Tetragonal CsKGa2S4 from first principles

This crystal was derived from KGaPo2 (I4/mcm; itself a constructed crystal) by replacing Po by S, then replacing 50% of the K by Cs in an ordered pattern.

Structure relaxed by r2SCAN in our DFT code. Also run on that structure: the hybrid HSE06 (our DFT code) and the hybrid DD-PBE0+SOC (our DFT code). Relaxed separately: PBEsol (our DFT code).

Computing times, on virtual CPUs of a shared Intel Xeon server
Method | k-points | One run
r2SCAN (our DFT code) | 6×6×6 | 2.6 min on 1 CPU
PBEsol (our DFT code) | 6×6×6 | 94 s on 1 CPU
r2SCAN+D3(BJ) (GPAW) | 6×6×6 | not given
r2SCAN-L (VASP) | 6×6×6 | not given
HSE06 (our DFT code) | 3×3×3 | 98 s on 1 CPU
DD-PBE0+SOC (our DFT code) | 3×3×3 | 4.5 min on 2 CPUs
HSE06+BSE (VASP) | 6×6×6 | not given
One run is the wall time to compute the 8-atom cell from scratch, at fixed geometry with those k-points, plus any analysis of its bands, orbitals and charges, which differs between methods. One run of DD-PBE0+SOC (our DFT code) leaves out the run for its permittivity. The time of a method with +BSE in its name includes its semilocal bands and screening, but not the run whose gap it borrows.

The formation energy's elemental references include the S8 molecule. DD-PBE0 is a dielectric-dependent global hybrid on PBE, whose share of exact exchange is 1/ε∞. By the cell's electronic permittivity in r2SCAN, 1/ε∞ is 23.8%.

The crystal is tetragonal (I422). Its primitive cell in POSCAR format:
CsKGa2S4
1.0
-4.0451 4.0451 3.1775
4.0451 -4.0451 3.1775
4.0451 4.0451 -3.1775
Cs K Ga S
1 1 2 4
Direct
0.75 0.75 0
0.25 0.25 0
0.25 0.75 0.5
0.75 0.25 0.5
0.1474 0.6474 0.7949
0.8526 0.3526 0.2051
0.6474 0.8526 0.5
0.3526 0.1474 0.5

Ga has 4 S at 2.32 Å.

At 0 K, r2SCAN finds no imaginary vibration at the zone centre. Its r2SCAN energy of mixing from KGaS2 and CsGaS2 in the I4/mcm structure is +9 meV/atom.

Property | Method and value
Band gap (eV) | r2SCAN gives 3.28, HSE06 gives 3.97, PBEsol gives 2.69, DD-PBE0+SOC gives 4.54
Formation energy (eV/atom) | r2SCAN gives −1.179, PBEsol gives −1.011
Volume per atom (Å³) | r2SCAN gives 26.00, PBEsol gives 25.04
Mean static permittivity | r2SCAN gives 10.4, PBEsol gives 10.1
Bulk modulus (GPa) | PBEsol gives 28
Harmonic-mean electron mass (m_e) | r2SCAN gives 0.461, PBEsol gives 0.437
Harmonic-mean hole mass (m_e) | r2SCAN gives 0.80, PBEsol gives 0.70

In r2SCAN the gap is indirect; the valence edge is mainly S p; the conduction edge is mainly Ga s and S p. Excitons were added by the Bethe-Salpeter equation (HSE06+BSE, in VASP), on PBEsol bands moved rigidly to the gap of HSE06. The equation's k-mesh and limited bands can put its refractive index 5% off, or 10% near the absorption edge. HSE06's gap is often 1 to 3 eV too narrow in a wide-gap crystal, and about 1 eV in a thin film, which puts the excitons too low by as much, and an index up to 15% too high. In HSE06+BSE, the mean refractive index at 589 nm is 2.34.